Relaxed crystal structures

InSbSe (P-3m1), relaxed in r2SCAN+rVV10:
{"group": "P-3m1", "cell": {"a": 4.059, "c": 13.258}, "sites": [["In", "2c", 0, 0, 0.1052], ["Se", "2d", "1/3", "2/3", 0.1995], ["Sb", "2d", "1/3", "2/3", 0.5613]]}

LiIn3Sb2Te2 (P-4m2), relaxed in r2SCAN+rVV10:
{"group": "P-4m2", "cell": {"a": 4.566, "c": 12.901}, "sites": [["Li", "1a", 0, 0, 0], ["In", "1d", 0, 0, 0.5], ["In", "2f", 0.5, 0.5, 0.2456], ["Sb", "2g", 0, 0.5, 0.3726], ["Te", "2g", 0, 0.5, 0.8837]]}

ZnSnSbP (Cc), relaxed in r2SCAN+rVV10:
{"group": "Cc", "cell": {"a": 8.429, "b": 8.431, "c": 7.268, "beta": 125.34}, "sites": [["Zn", "4a", 0, 0.1494, 0], ["Sn", "4a", 0.0378, 0.3886, 0.5008], ["Sb", "4a", 0.1316, 0.1097, 0.7513], ["P", "4a", 0.1564, 0.3652, 0.2499]]}
